Relaxed crystal structures

Ti2Si2AsTe (P4mm), relaxed in r2SCAN:
{"group": "P4mm", "cell": {"a": 3.54, "c": 8.182}, "sites": [["Si", "2c", 0.5, 0, 0], ["Ti", "1a", 0, 0, 0.2473], ["As", "1b", 0.5, 0.5, 0.3488], ["Ti", "1b", 0.5, 0.5, 0.7581], ["Te", "1a", 0, 0, 0.608]]}

Ti2Si2AsTe (P4/nmm), relaxed in r2SCAN:
{"group": "P4/nmm", "origin": 2, "cell": {"a": 3.542, "c": 16.375}, "sites": [["Ti", "2c", 0.25, 0.25, 0.1211], ["Ti", "2c", 0.25, 0.25, 0.623], ["Si", "2a", 0.75, 0.25, 0], ["Si", "2b", 0.75, 0.25, 0.5], ["As", "2c", 0.25, 0.25, 0.3273], ["Te", "2c", 0.25, 0.25, 0.8039]]}

Ti4Si3As5 (P-42m), relaxed in r2SCAN:
{"group": "P-42m", "cell": {"a": 4.932, "c": 7.839}, "sites": [["As", "1a", 0, 0, 0], ["Si", "1d", 0.5, 0.5, 0], ["Si", "2e", 0.5, 0, 0], ["Ti", "4n", 0.2512, 0.2512, 0.261], ["As", "4n", 0.2505, 0.2505, 0.6139]]}

Ti2Si2SbAs (P4mm), relaxed in r2SCAN:
{"group": "P4mm", "cell": {"a": 3.529, "c": 8.118}, "sites": [["Si", "2c", 0.5, 0, 0], ["Ti", "1a", 0, 0, 0.2503], ["As", "1b", 0.5, 0.5, 0.3705], ["Ti", "1b", 0.5, 0.5, 0.7565], ["Sb", "1a", 0, 0, 0.6026]]}

Ti2GeSi2Te (P4mm), relaxed in r2SCAN:
{"group": "P4mm", "cell": {"a": 3.557, "c": 8.317}, "sites": [["Si", "2c", 0.5, 0, 0], ["Ti", "1a", 0, 0, 0.2422], ["Ge", "1b", 0.5, 0.5, 0.3012], ["Ti", "1b", 0.5, 0.5, 0.7646], ["Te", "1a", 0, 0, 0.6009]]}

Ti3Si3As2Te (Pmmn), relaxed in r2SCAN:
{"group": "Pmmn", "origin": 2, "cell": {"a": 3.529, "b": 10.593, "c": 7.982}, "sites": [["Te", "2a", 0.25, 0.25, 0.6069], ["As", "4e", 0.25, 0.5831, 0.631], ["Ti", "2a", 0.25, 0.25, 0.2493], ["Ti", "4e", 0.25, 0.5749, 0.2546], ["Si", "2b", 0.25, 0.75, 0.004], ["Si", "4e", 0.25, 0.4164, -0.0021]]}

Ti2AsTe (P-6m2), relaxed in r2SCAN:
{"group": "P-6m2", "cell": {"a": 3.802, "c": 6.42}, "sites": [["Ti", "2g", 0, 0, 0.2239], ["As", "1c", "1/3", "2/3", 0], ["Te", "1f", "2/3", "1/3", 0.5]]}

Ti2Si3As (I-4m2), relaxed in r2SCAN:
{"group": "I-4m2", "cell": {"a": 3.54, "c": 42.94}, "sites": [["As", "2a", 0, 0, 0], ["Si", "2b", 0, 0, 0.5], ["Ti", "4f", 0, 0.5, 0.047], ["Si", "4f", 0, 0.5, 0.9358], ["Si", "4e", 0, 0, 0.1012], ["Ti", "4e", 0, 0, 0.3872], ["Si", "4f", 0, 0.5, 0.1608], ["Si", "4f", 0, 0.5, 0.8394], ["Ti", "4e", 0, 0, 0.2066], ["As", "4e", 0, 0, 0.2713]]}

Ti2PbB2 (P-6m2), relaxed in PBEsol:
{"group": "P-6m2", "cell": {"a": 3.122, "c": 7.724}, "sites": [["Pb", "1a", 0, 0, 0], ["Ti", "2h", "1/3", "2/3", 0.3067], ["B", "1b", 0, 0, 0.5], ["B", "1f", "2/3", "1/3", 0.5]]}

Ti3Cd2B4 (P-3m1), relaxed in PBEsol:
{"group": "P-3m1", "cell": {"a": 3.031, "c": 13.528}, "sites": [["Ti", "1a", 0, 0, 0], ["Ti", "2c", 0, 0, 0.2299], ["B", "2d", "1/3", "2/3", 0.1181], ["B", "2d", "1/3", "2/3", 0.8812], ["Cd", "2d", "1/3", "2/3", 0.4061]]}

Ti3Sn2B4 (P-3m1), relaxed in PBEsol:
{"group": "P-3m1", "cell": {"a": 3.079, "c": 13.673}, "sites": [["Ti", "1a", 0, 0, 0], ["Ti", "2c", 0, 0, 0.2267], ["B", "2d", "1/3", "2/3", 0.1163], ["B", "2d", "1/3", "2/3", 0.8831], ["Sn", "2d", "1/3", "2/3", 0.3961]]}

Ti2Si3As (Cmcm), relaxed in r2SCAN:
{"group": "Cmcm", "cell": {"a": 3.501, "b": 29.225, "c": 3.512}, "sites": [["Si", "4c", 0, 0.0275, 0.25], ["Ti", "4c", 0, 0.4522, 0.25], ["Si", "4c", 0, 0.8824, 0.25], ["Si", "4c", 0, 0.6175, 0.25], ["Ti", "4c", 0, 0.186, 0.25], ["As", "4c", 0, 0.2813, 0.25]]}

Ti12Si17As7 (Amm2), relaxed in r2SCAN:
{"group": "Amm2", "cell": {"a": 10.535, "b": 3.506, "c": 29.352}, "sites": [["As", "2a", 0, 0, 0.029], ["Si", "4c", 0.3316, 0, 0.0296], ["Si", "2b", 0.5, 0, 0.976], ["Si", "4c", 0.17, 0, 0.9709], ["Ti", "2a", 0, 0, 0.4542], ["Ti", "4c", 0.3344, 0, 0.4548], ["Ti", "2b", 0.5, 0, 0.551], ["Ti", "4c", 0.1663, 0, 0.5526], ["Si", "2a", 0, 0, 0.8847], ["Si", "4c", 0.3337, 0, 0.8851], ["Si", "2b", 0.5, 0, 0.1208], ["Si", "4c", 0.1672, 0, 0.1222], ["Si", "2a", 0, 0, 0.623], ["Si", "4c", 0.3338, 0, 0.6212], ["Si", "2b", 0.5, 0, 0.3851], ["Si", "4c", 0.1671, 0, 0.3846], ["Ti", "2a", 0, 0, 0.1902], ["Ti", "4c", 0.3341, 0, 0.1894], ["Ti", "2b", 0.5, 0, 0.8171], ["Ti", "4c", 0.1668, 0, 0.8172], ["As", "2a", 0, 0, 0.2845], ["As", "4c", 0.3334, 0, 0.2843], ["As", "2b", 0.5, 0, 0.7221], ["As", "4c", 0.1674, 0, 0.7226]]}
